Relaxed point defects in Cu3Pd4Ga2 (I4/mmm)

Each is one defect in a periodic cell, named by the atoms that it adds and removes. Nearby atoms may have rearranged, and its site needn't be the most stable one. Unless it was free, the lattice is the bulk crystal's, which may come from another functional.

One Ga vacancy (Cu30Ga19Pd40), relaxed in r2SCAN:
89
Lattice="9.097 -3.0323 0 3.0323 9.097 0 -1.5162 -1.5162 13.2021" pbc="T T T"
Cu 0 -0.001 0.018
Cu 3.026 -0.006 0.009
Cu 6.079 -0.01 0.013
Cu 9.101 -0.007 0.009
Cu 3.024 3.018 0.016
Cu 6.065 3.033 0.021
Cu 9.106 3.047 0.012
Cu 3.027 6.072 0.005
Cu 6.049 6.074 0.013
Cu 9.103 6.069 0.005
Pd 4.549 -1.518 1.512
Pd 7.594 -1.53 1.497
Pd 1.503 1.5 1.501
Pd 4.546 1.498 1.512
Pd 7.596 1.514 1.511
Pd 1.517 4.549 1.512
Pd 4.532 4.552 1.511
Pd 7.583 4.563 1.511
Pd 10.624 4.561 1.495
Pd 4.533 7.593 1.497
Ga 9.101 -0.08 2.977
Ga 2.951 -0.004 2.978
Ga 6.082 -0.017 2.979
Ga 3.017 3.016 2.979
Ga 6.064 3.033 2.981
Ga 9.112 3.049 2.978
Ga 3.028 6.146 2.978
Ga 6.047 6.081 2.977
Ga 9.179 6.068 2.976
Pd 4.548 -1.516 4.417
Pd 7.601 -1.535 4.434
Pd 1.498 1.498 4.437
Pd 4.546 1.498 4.416
Pd 7.601 1.512 4.417
Pd 1.516 4.549 4.417
Pd 4.53 4.553 4.418
Pd 7.584 4.57 4.417
Pd 10.632 4.569 4.432
Pd 4.529 7.601 4.434
Cu -0.001 0.001 5.991
Cu 3.028 -0.004 5.996
Cu 6.083 -0.01 5.988
Cu 9.101 -0.006 5.999
Cu 3.023 3.014 5.989
Cu 6.064 3.032 5.979
Cu 9.108 3.05 5.988
Cu 3.029 6.072 5.997
Cu 6.046 6.077 5.989
Cu 9.103 6.068 5.997
Cu 1.508 -1.507 7.198
Cu 4.549 -1.514 7.189
Cu 7.589 -1.521 7.199
Cu 1.512 1.507 7.198
Cu 4.558 1.509 7.184
Cu 7.586 1.525 7.183
Cu 1.518 4.547 7.189
Cu 4.542 4.537 7.182
Cu 7.569 4.555 7.181
Cu 10.619 4.558 7.198
Pd 6.056 -3.03 8.771
Pd 0.002 0.001 8.785
Pd 3.041 -0.001 8.777
Pd 6.073 0.002 8.773
Pd 9.098 0.004 8.775
Pd 3.032 3.022 8.772
Pd 6.062 3.031 8.771
Pd 9.094 3.038 8.765
Pd 3.035 6.056 8.77
Pd 6.058 6.064 8.769
Ga 1.519 -1.517 10.224
Ga 4.553 -1.516 10.23
Ga 7.582 -1.514 10.226
Ga 1.517 1.511 10.233
Ga 4.551 1.515 10.231
Ga 7.582 1.523 10.23
Ga 1.515 4.546 10.221
Ga 4.543 4.545 10.229
Ga 7.576 4.55 10.223
Ga 10.613 4.548 10.213
Pd 6.072 -3.034 11.698
Pd -0.002 -0.007 11.705
Pd 3.039 -0.007 11.715
Pd 6.071 0.007 11.711
Pd 9.096 0 11.708
Pd 3.025 3.025 11.711
Pd 6.057 3.04 11.71
Pd 9.099 3.041 11.695
Pd 3.025 6.068 11.697
Pd 6.063 6.065 11.706
